Relaxed surfaces of Sn3Te (P4/mmm)

Miller indices refer to the conventional cell with roughly a = 4.4 Å, c = 6.2 Å. A slab's termination, or an adsorbate's site, needn't be the most stable one. Unless it was free, the lattice is the bulk crystal's, which may come from another functional.

A (110) slab with C added as an adsorbate (1 C, 9 Sn and 3 Te atoms), relaxed in RPBE with the first 8 atoms held:
13
Lattice="6.3199 0 0 0 6.3785 0 0 0 20.5999" pbc="T T F"
Te 0 3.189 5.872
Sn 3.16 0 6.036
Sn 3.16 3.189 5.977
Sn 0 0 6.065
Sn 0 0 9.05
Sn 3.16 0 9.05
Sn 0 3.189 9.05
Te 3.16 3.189 9.05
Sn 6.197 5.638 12.043
Sn 2.762 0.241 12.073
Te 0.492 2.734 12.189
Sn 3.862 3.209 12.365
C 4.209 5.28 12.842

A (001) slab with SnTe beyond the crystal's formula (7 Sn and 3 Te atoms), relaxed in r2SCAN+rVV10:
10
Lattice="4.3607 0 0 0 4.3607 0 0 0 26.6767" pbc="T T F"
Te 2.18 2.18 7.059
Sn 0 0 7.29
Sn 2.18 2.18 10.117
Sn 0 0 10.255
Sn 0 0 13.338
Te 2.18 2.18 13.338
Sn 0 0 16.422
Sn 2.18 2.18 16.56
Sn 0 0 19.387
Te 2.18 2.18 19.617

A (001) slab (12 Sn and 4 Te atoms), relaxed in r2SCAN+rVV10:
16
Lattice="4.3607 0 0 0 8.7214 0 0 0 26.6767" pbc="T T F"
Sn 0 0.345 7.245
Te 2.18 2.336 7.207
Sn 2.18 2.251 10.095
Sn 0 0.041 10.214
Sn 2.18 6.593 10.21
Sn 0 4.328 10.386
Te 2.18 6.558 13.107
Sn 0 0 13.338
Sn 0 4.361 13.338
Te 2.18 2.164 13.57
Sn 0 4.394 16.291
Sn 2.18 2.128 16.467
Sn 0 8.68 16.463
Sn 2.18 6.471 16.582
Sn 0 8.376 19.432
Te 2.18 6.386 19.469

A (001) slab with Sn16 beyond the crystal's formula (22 Sn and 2 Te atoms), relaxed in r2SCAN+rVV10:
24
Lattice="4.3607 0 0 0 8.7214 0 0 0 32.8751" pbc="T T F"
Sn 0.313 0.627 8.091
Sn 0.313 3.733 8.091
Sn 1.709 6.541 9.084
Sn 2.447 2.18 9.675
Sn 3.881 5.018 10.62
Sn 3.881 8.064 10.62
Sn 2.309 2.18 12.696
Sn 0.171 0.101 13.335
Sn 0.171 4.26 13.335
Sn 2.246 6.541 13.515
Sn 0.001 0 16.439
Te 2.183 2.18 16.408
Sn 0.001 4.361 16.439
Te 2.18 6.541 16.468
Sn 2.113 2.18 19.36
Sn 4.188 4.461 19.539
Sn 4.188 8.621 19.539
Sn 2.049 6.541 20.178
Sn 0.48 0.658 22.255
Sn 0.48 3.703 22.255
Sn 1.914 6.541 23.2
Sn 2.652 2.18 23.792
Sn 4.049 4.988 24.784
Sn 4.049 8.094 24.784
